Relaxed structures: Pbam Ru5Si3(010) on I41/amd YSi2(001)

3 cells of Ru5Si3(010) on 4 of YSi2(001), with [001] along [010]; the film is strained by +0.7% and −1.6% in the plane and +0.7% along its normal. The learned potential PET-MAD placed the film on the substrate, for up to three pairs of terminations. DFT then relaxed up to 6 Å on each side of the interface, with the rest of the substrate held and the rest of the film rigid, and the same atoms of each slab alone.

The interface (45 Ru, 59 Si and 16 Y atoms), relaxed in r2SCAN+rVV10:
120
Lattice="3.9527 0 0 0 15.8109 0 0 0 40.96" pbc="T T F"
Si 1.979 3.947 6.552
Si 1.979 7.899 6.552
Si 1.979 11.852 6.552
Si 1.979 15.805 6.552
Y 0.004 1.974 7.648
Y 0.004 5.926 7.648
Y 0.004 9.879 7.648
Y 0.004 13.832 7.648
Si 1.98 3.949 8.84
Si 1.98 7.902 8.84
Si 1.98 11.854 8.84
Si 1.98 15.807 8.84
Si 1.98 1.973 10.089
Si 1.98 5.926 10.089
Si 1.98 9.879 10.089
Si 1.98 13.831 10.089
Y 0 -0.001 11.28
Y 0 3.952 11.28
Y 0 7.904 11.28
Y 0 11.857 11.28
Si 1.976 1.976 12.398
Si 1.976 5.929 12.398
Si 1.976 9.882 12.398
Si 1.976 13.835 12.398
Si 0 1.976 13.65
Si 0 5.929 13.65
Si 0 9.882 13.65
Si 0 13.835 13.65
Y 1.975 7.868 14.833
Y 1.975 11.873 14.799
Y 1.975 3.951 14.867
Y 1.975 15.797 14.929
Si 3.951 9.83 15.926
Si 3.951 5.961 16.015
Si 3.951 13.834 16.012
Si 3.951 1.963 16.057
Si 3.951 11.882 17.231
Si 3.951 3.954 17.309
Si 3.951 15.768 17.32
Si 3.951 7.901 17.459
Y 1.974 9.944 17.897
Y 1.974 5.918 18.273
Y 1.974 1.974 18.424
Y 1.974 13.714 18.483
Si 3.95 15.668 19.715
Si 3.95 4.129 19.802
Si 3.95 8.981 19.776
Si 3.95 11.526 20.044
Ru 1.974 10.14 20.678
Ru 1.974 15.634 20.796
Ru 1.974 4.641 20.88
Si 1.974 12.396 21.348
Ru 3.95 13.668 21.334
Si 1.974 6.997 21.381
Si 1.974 2.022 21.476
Ru 3.95 8.408 21.961
Ru 3.95 3.147 22.117
Ru 3.95 0.499 22.512
Ru 3.95 5.797 22.495
Ru 3.95 11.107 22.475
Si 1.974 9.896 23.269
Si 1.974 4.703 23.413
Si 1.974 15.23 23.366
Ru 1.974 12.881 23.574
Ru 1.974 7.533 23.669
Ru 1.974 2.258 23.833
Ru 3.95 4.053 24.683
Si 3.951 6.668 24.714
Ru 3.95 9.291 24.736
Si 3.951 12.011 24.677
Si 3.951 1.284 24.758
Ru 3.95 14.569 24.776
Ru 1.974 11.112 25.739
Ru 1.974 0.466 25.837
Ru 1.974 5.799 25.788
Si 1.973 8.725 26.143
Si 1.973 13.876 26.126
Si 1.973 3.44 26.171
Ru 3.948 2.204 26.939
Ru 3.948 7.474 26.939
Ru 3.948 12.744 26.939
Ru 3.952 4.84 27.394
Ru 3.952 10.11 27.394
Ru 3.952 15.38 27.394
Si 1.976 0.71 28.265
Si 1.976 5.981 28.265
Si 1.976 11.251 28.265
Ru 1.973 3.141 28.56
Ru 1.973 8.411 28.56
Ru 1.973 13.681 28.56
Ru 3.949 1.396 29.616
Si 3.949 4.019 29.608
Ru 3.949 6.666 29.616
Si 3.949 9.289 29.608
Ru 3.949 11.936 29.616
Si 3.949 14.559 29.608
Ru 1.972 4.893 30.674
Ru 1.972 10.164 30.674
Ru 1.972 15.434 30.674
Si 1.973 2.021 31.065
Si 1.973 7.292 31.065
Si 1.973 12.562 31.065
Ru 3.949 3.22 31.835
Ru 3.949 8.491 31.835
Ru 3.949 13.761 31.835
Ru 3.948 0.601 32.246
Ru 3.948 5.871 32.246
Ru 3.948 11.141 32.246
Si 1.972 4.628 33.111
Si 1.972 9.899 33.111
Si 1.972 15.169 33.111
Ru 1.973 2.216 33.556
Ru 1.973 7.486 33.556
Ru 1.973 12.756 33.556
Ru 3.947 4.15 34.386
Ru 3.947 9.421 34.386
Ru 3.947 14.691 34.386
Si 3.948 1.385 34.489
Si 3.948 6.655 34.489
Si 3.948 11.926 34.489

The strained slab of Pbam Ru5Si3(010) alone (45 Ru and 27 Si atoms), relaxed in r2SCAN+rVV10:
72
Lattice="3.9527 0 0 0 15.8109 0 0 0 26.88" pbc="T T F"
Ru 1.972 4.287 6.803
Ru 1.972 9.557 6.803
Ru 1.972 14.828 6.803
Si 1.972 1.591 6.905
Si 1.972 6.861 6.905
Si 1.972 12.132 6.905
Ru 3.948 3.065 7.653
Ru 3.948 8.335 7.653
Ru 3.948 13.605 7.653
Ru 3.948 0.519 8.016
Ru 3.948 5.789 8.016
Ru 3.948 11.059 8.016
Si 1.972 4.755 9.1
Si 1.972 10.026 9.1
Si 1.972 15.296 9.1
Ru 1.972 2.207 9.267
Ru 1.972 7.477 9.267
Ru 1.972 12.748 9.267
Ru 3.948 3.932 10.231
Ru 3.948 9.202 10.231
Ru 3.948 14.472 10.231
Si 3.949 1.267 10.294
Si 3.949 6.538 10.294
Si 3.949 11.808 10.294
Ru 1.972 0.438 11.378
Ru 1.972 5.708 11.378
Ru 1.972 10.978 11.377
Si 1.971 3.316 11.734
Si 1.971 8.586 11.734
Si 1.971 13.857 11.734
Ru 3.947 2.112 12.522
Ru 3.947 7.382 12.522
Ru 3.947 12.653 12.522
Ru 3.95 4.748 12.977
Ru 3.95 10.018 12.977
Ru 3.95 15.289 12.977
Si 1.974 0.619 13.848
Si 1.974 5.889 13.848
Si 1.974 11.159 13.848
Ru 1.971 3.049 14.143
Ru 1.971 8.32 14.143
Ru 1.971 13.59 14.143
Ru 3.948 1.304 15.199
Si 3.947 3.927 15.191
Ru 3.948 6.574 15.199
Si 3.947 9.198 15.191
Ru 3.948 11.845 15.199
Si 3.947 14.468 15.191
Ru 1.971 4.802 16.257
Ru 1.971 10.072 16.257
Ru 1.971 15.342 16.257
Si 1.971 1.93 16.648
Si 1.971 7.2 16.648
Si 1.971 12.47 16.648
Ru 3.947 3.129 17.418
Ru 3.947 8.399 17.418
Ru 3.947 13.669 17.418
Ru 3.946 0.509 17.83
Ru 3.946 5.779 17.83
Ru 3.946 11.05 17.83
Si 1.97 4.537 18.695
Si 1.97 9.807 18.695
Si 1.97 15.077 18.695
Ru 1.971 2.124 19.14
Ru 1.971 7.395 19.14
Ru 1.971 12.665 19.14
Ru 3.945 4.059 19.969
Ru 3.945 9.329 19.969
Ru 3.945 14.599 19.969
Si 3.947 1.294 20.072
Si 3.947 6.564 20.072
Si 3.947 11.834 20.072

The interface (45 Ru, 59 Si and 16 Y atoms), relaxed in r2SCAN+rVV10:
120
Lattice="3.9527 0 0 0 15.8109 0 0 0 40.96" pbc="T T F"
Si 1.979 3.947 6.651
Si 1.979 7.899 6.651
Si 1.979 11.852 6.651
Si 1.979 15.805 6.651
Y 0.004 1.974 7.747
Y 0.004 5.926 7.747
Y 0.004 9.879 7.747
Y 0.004 13.832 7.747
Si 1.98 3.949 8.938
Si 1.98 7.902 8.938
Si 1.98 11.854 8.938
Si 1.98 15.807 8.938
Si 1.98 1.973 10.188
Si 1.98 5.926 10.188
Si 1.98 9.879 10.188
Si 1.98 13.831 10.188
Y 0 -0.001 11.379
Y 0 3.952 11.379
Y 0 7.904 11.379
Y 0 11.857 11.379
Si 1.976 1.976 12.496
Si 1.976 5.929 12.496
Si 1.976 9.882 12.496
Si 1.976 13.835 12.496
Si 0 1.976 13.748
Si 0 5.929 13.748
Si 0 9.882 13.748
Si 0 13.835 13.748
Y 1.975 3.943 14.923
Y 1.975 7.911 14.912
Y 1.975 11.82 14.95
Y 1.975 15.809 14.935
Si 3.951 2.038 16.094
Si 3.951 5.88 16.091
Si 3.951 9.782 16.116
Si 3.951 13.839 16.119
Si 3.951 11.797 17.301
Si 3.951 0.013 17.367
Si 3.951 7.908 17.515
Si 3.951 3.957 17.631
Y 1.974 5.964 18.153
Y 1.974 1.94 18.284
Y 1.974 13.818 18.339
Y 1.974 9.875 18.451
Si 3.951 11.804 19.711
Si 3.95 0.108 19.912
Si 3.95 4.932 20.003
Si 3.95 7.511 20.157
Ru 1.974 11.858 20.932
Ru 1.974 0.784 21.001
Si 1.973 3.269 21.087
Ru 1.974 6.128 21.088
Ru 3.95 9.79 21.054
Si 1.974 8.66 21.319
Si 1.973 14.149 21.258
Ru 3.95 4.133 22.117
Ru 3.95 14.896 22.171
Si 3.95 11.881 22.54
Si 3.95 1.373 22.619
Si 3.95 6.405 22.699
Ru 1.973 2.542 23.322
Ru 1.973 7.821 23.419
Ru 1.973 13.158 23.355
Ru 1.974 10.41 23.541
Ru 1.973 5.175 23.838
Ru 1.974 15.74 23.874
Si 3.95 4.039 24.737
Si 3.95 9.428 24.735
Si 3.95 14.531 24.68
Ru 3.95 12.065 24.908
Ru 3.95 1.646 24.996
Ru 3.95 6.961 24.982
Si 1.973 6.013 26.049
Ru 1.974 8.682 26.02
Si 1.973 11.241 25.979
Ru 1.974 13.872 26.038
Si 1.973 0.759 26.055
Ru 1.974 3.39 26.067
Ru 3.95 5.142 27.09
Ru 3.95 10.413 27.09
Ru 3.95 15.683 27.09
Si 3.95 2.716 27.388
Si 3.95 7.987 27.388
Si 3.95 13.257 27.388
Ru 1.972 1.572 28.257
Ru 1.972 6.842 28.257
Ru 1.972 12.113 28.257
Ru 1.976 4.208 28.712
Ru 1.976 9.479 28.712
Ru 1.976 14.749 28.712
Si 0 0.079 29.583
Si 0 5.349 29.583
Si 0 10.619 29.583
Ru 3.95 2.501 29.84
Ru 3.95 7.771 29.84
Ru 3.95 13.042 29.84
Si 1.972 3.38 30.925
Si 1.972 8.651 30.925
Si 1.972 13.921 30.925
Ru 1.973 0.777 30.991
Ru 1.973 6.048 30.991
Ru 1.973 11.318 30.991
Ru 3.948 4.29 31.957
Ru 3.948 9.56 31.957
Ru 3.948 14.83 31.957
Si 3.949 1.557 32.147
Si 3.949 6.828 32.147
Si 3.949 12.098 32.147
Ru 1.972 2.685 33.198
Ru 1.972 7.956 33.198
Ru 1.972 13.226 33.198
Ru 1.976 5.264 33.628
Ru 1.976 10.534 33.628
Ru 1.976 15.804 33.628
Si 3.947 3.684 34.313
Si 3.947 8.954 34.313
Si 3.947 14.225 34.313
Ru 3.951 1.173 34.437
Ru 3.951 6.444 34.437
Ru 3.951 11.714 34.437

The strained slab of Pbam Ru5Si3(010) alone (45 Ru and 27 Si atoms), relaxed in r2SCAN+rVV10:
72
Lattice="3.9527 0 0 0 15.8109 0 0 0 26.88" pbc="T T F"
Si 1.973 3.38 6.778
Si 1.973 8.65 6.778
Si 1.973 13.921 6.778
Ru 1.973 0.83 6.898
Ru 1.973 6.1 6.898
Ru 1.973 11.37 6.898
Ru 3.949 4.224 7.721
Ru 3.949 9.495 7.72
Ru 3.949 14.767 7.721
Si 3.949 1.331 8.193
Si 3.949 6.599 8.193
Si 3.949 11.87 8.194
Ru 1.973 2.575 9.017
Ru 1.973 7.845 9.017
Ru 1.973 13.115 9.017
Ru 1.973 5.196 9.455
Ru 1.973 10.466 9.456
Ru 1.973 15.737 9.456
Si 3.949 4.002 10.22
Si 3.949 9.272 10.219
Si 3.949 14.543 10.22
Ru 3.949 1.62 10.601
Ru 3.949 6.89 10.601
Ru 3.949 12.161 10.601
Si 1.973 0.74 11.682
Ru 1.973 3.382 11.694
Si 1.973 6.011 11.682
Ru 1.973 8.652 11.694
Si 1.973 11.281 11.682
Ru 1.973 13.922 11.694
Ru 3.949 5.146 12.73
Ru 3.949 10.416 12.73
Ru 3.949 15.687 12.73
Si 3.95 2.72 13.027
Si 3.95 7.99 13.027
Si 3.95 13.261 13.027
Ru 1.972 1.576 13.896
Ru 1.972 6.846 13.896
Ru 1.972 12.116 13.896
Ru 1.976 4.212 14.351
Ru 1.976 9.482 14.351
Ru 1.976 14.753 14.351
Si 0 0.083 15.222
Si 0 5.353 15.222
Si 0 10.623 15.222
Ru 3.949 2.505 15.48
Ru 3.949 7.775 15.48
Ru 3.949 13.045 15.48
Ru 1.973 0.781 16.63
Si 1.972 3.384 16.565
Ru 1.973 6.051 16.63
Si 1.972 8.654 16.565
Ru 1.973 11.322 16.63
Si 1.972 13.925 16.565
Ru 3.948 4.293 17.596
Ru 3.948 9.564 17.596
Ru 3.948 14.834 17.596
Si 3.949 1.561 17.786
Si 3.949 6.831 17.786
Si 3.949 12.102 17.786
Ru 1.971 2.689 18.837
Ru 1.971 7.959 18.837
Ru 1.971 13.23 18.837
Ru 1.976 5.267 19.267
Ru 1.976 10.538 19.267
Ru 1.976 15.808 19.267
Si 3.947 3.688 19.953
Si 3.947 8.958 19.953
Si 3.947 14.228 19.953
Ru 3.95 1.177 20.076
Ru 3.95 6.447 20.076
Ru 3.95 11.718 20.076

The interface (45 Ru, 59 Si and 16 Y atoms), relaxed in r2SCAN+rVV10:
120
Lattice="3.9527 0 0 0 15.8109 0 0 0 43.2" pbc="T T F"
Si 1.979 3.947 7.62
Si 1.979 7.899 7.62
Si 1.979 11.852 7.62
Si 1.979 15.805 7.62
Y 0.004 1.974 8.715
Y 0.004 5.926 8.715
Y 0.004 9.879 8.715
Y 0.004 13.832 8.715
Si 1.98 3.949 9.907
Si 1.98 7.902 9.907
Si 1.98 11.854 9.907
Si 1.98 15.807 9.907
Si 1.98 1.973 11.156
Si 1.98 5.926 11.156
Si 1.98 9.879 11.156
Si 1.98 13.831 11.156
Y 0 -0.001 12.348
Y 0 3.952 12.348
Y 0 7.904 12.348
Y 0 11.857 12.348
Si 1.976 1.976 13.465
Si 1.976 5.929 13.465
Si 1.976 9.882 13.465
Si 1.976 13.835 13.465
Si 0 1.976 14.717
Si 0 5.929 14.717
Si 0 9.882 14.717
Si 0 13.835 14.717
Y 1.976 7.927 15.776
Y 1.976 11.777 15.85
Y 1.976 0.001 15.882
Y 1.976 3.983 15.911
Si 3.952 13.758 17.003
Si 3.952 1.998 17.075
Si 3.952 6.182 17.095
Si 3.952 9.541 17.305
Si 3.952 11.743 18.189
Si 3.952 15.787 18.249
Si 3.952 4.046 18.271
Y 1.976 13.784 19.152
Y 1.976 5.948 19.273
Si 3.952 8.08 19.268
Y 1.975 1.991 19.368
Y 1.975 10.126 19.584
Si 3.951 0.216 20.713
Si 3.952 3.993 20.685
Si 3.952 13.603 21.142
Si 3.951 9.041 21.526
Ru 1.976 4.274 21.926
Ru 1.975 15.351 21.929
Si 1.975 12.31 22.132
Si 1.976 6.822 22.253
Si 1.976 1.938 22.41
Ru 1.975 9.658 22.744
Si 3.952 5.174 23.384
Ru 3.952 7.641 23.39
Si 3.952 10.931 23.424
Ru 3.951 13.392 23.392
Si 3.952 0.126 23.471
Ru 3.952 2.76 23.593
Ru 1.976 5.909 24.444
Ru 1.976 0.876 24.498
Ru 1.975 11.665 24.524
Si 1.975 8.304 24.939
Si 1.976 3.266 25.036
Si 1.975 13.98 24.957
Ru 3.952 9.769 25.478
Ru 3.952 15.058 25.721
Ru 3.952 4.49 25.788
Ru 3.952 7.12 26.133
Ru 3.952 1.868 26.197
Ru 3.952 12.417 26.215
Si 1.975 11.201 26.983
Si 1.975 0.723 27.07
Si 1.975 5.998 27.054
Ru 1.976 8.822 27.279
Ru 1.976 3.585 27.394
Ru 1.976 14.13 27.378
Ru 3.951 0.076 28.403
Si 0 2.71 28.398
Ru 3.951 5.346 28.403
Si 0 7.981 28.398
Ru 3.951 10.617 28.403
Si 0 13.251 28.398
Ru 1.975 1.812 29.468
Ru 1.975 7.082 29.468
Ru 1.975 12.352 29.468
Si 1.976 4.656 29.766
Si 1.976 9.926 29.766
Si 1.976 15.196 29.766
Ru 3.951 3.512 30.635
Ru 3.951 8.782 30.635
Ru 3.951 14.052 30.635
Ru 0.001 0.865 31.099
Ru 0.001 6.135 31.099
Ru 0.001 11.406 31.099
Si 1.978 2.076 31.892
Si 1.978 7.346 31.892
Si 1.978 12.617 31.892
Ru 1.976 4.494 32.318
Ru 1.976 9.764 32.318
Ru 1.976 15.034 32.318
Si 0 0.035 33.333
Ru 3.952 2.641 33.266
Si 0 5.305 33.333
Ru 3.952 7.912 33.266
Si 0 10.575 33.333
Ru 3.952 13.182 33.266
Ru 1.976 1.024 34.606
Si 1.974 3.505 34.645
Ru 1.976 6.294 34.606
Si 1.974 8.776 34.645
Ru 1.976 11.565 34.606
Si 1.974 14.046 34.645
Ru 3.949 4.479 35.527
Ru 3.949 9.749 35.527
Ru 3.949 15.02 35.527
Ru 0.001 1.926 35.728
Ru 0.001 7.196 35.728
Ru 0.001 12.466 35.728

The strained slab of Pbam Ru5Si3(010) alone (45 Ru and 27 Si atoms), relaxed in r2SCAN+rVV10:
72
Lattice="3.9527 0 0 0 15.8109 0 0 0 26.88" pbc="T T F"
Si 1.974 1.736 6.753
Si 1.974 7.007 6.753
Si 1.974 12.277 6.753
Ru 1.973 4.353 6.87
Ru 1.973 9.624 6.87
Ru 1.973 14.894 6.87
Si 3.949 0.038 7.812
Si 3.949 5.309 7.812
Si 3.949 10.579 7.812
Ru 3.95 2.633 7.893
Ru 3.95 7.903 7.893
Ru 3.95 13.174 7.893
Ru 1.973 0.892 9.001
Ru 1.973 6.162 9.001
Ru 1.973 11.432 9.001
Si 1.973 3.352 9.236
Si 1.973 8.623 9.236
Si 1.973 13.893 9.236
Ru 3.95 4.474 10.09
Ru 3.95 9.744 10.09
Ru 3.95 15.014 10.09
Ru 3.95 1.841 10.547
Ru 3.95 7.111 10.547
Ru 3.95 12.381 10.547
Si 1.973 0.726 11.485
Si 1.973 5.996 11.485
Si 1.973 11.266 11.485
Ru 1.973 3.555 11.704
Ru 1.973 8.825 11.704
Ru 1.973 14.095 11.704
Ru 3.949 0.047 12.773
Si 3.95 2.681 12.768
Ru 3.949 5.317 12.773
Si 3.95 7.951 12.768
Ru 3.949 10.587 12.773
Si 3.95 13.221 12.768
Ru 1.973 1.782 13.838
Ru 1.973 7.052 13.838
Ru 1.973 12.323 13.838
Si 1.974 4.626 14.136
Si 1.974 9.897 14.136
Si 1.974 15.167 14.136
Ru 3.949 3.482 15.005
Ru 3.949 8.752 15.005
Ru 3.949 14.023 15.005
Ru 3.951 0.836 15.469
Ru 3.951 6.106 15.469
Ru 3.951 11.376 15.469
Si 1.976 2.046 16.262
Si 1.976 7.317 16.262
Si 1.976 12.587 16.262
Ru 1.974 4.464 16.688
Ru 1.974 9.734 16.688
Ru 1.974 15.005 16.688
Ru 3.95 2.612 17.636
Ru 3.95 7.882 17.636
Ru 3.95 13.152 17.636
Si 3.951 0.005 17.703
Si 3.951 5.276 17.703
Si 3.951 10.546 17.703
Ru 1.974 0.995 18.976
Si 1.972 3.476 19.015
Ru 1.974 6.265 18.976
Si 1.972 8.746 19.015
Ru 1.974 11.535 18.976
Si 1.972 14.016 19.015
Ru 3.946 4.45 19.897
Ru 3.946 9.72 19.897
Ru 3.946 14.99 19.897
Ru 3.952 1.896 20.098
Ru 3.952 7.166 20.098
Ru 3.952 12.437 20.098
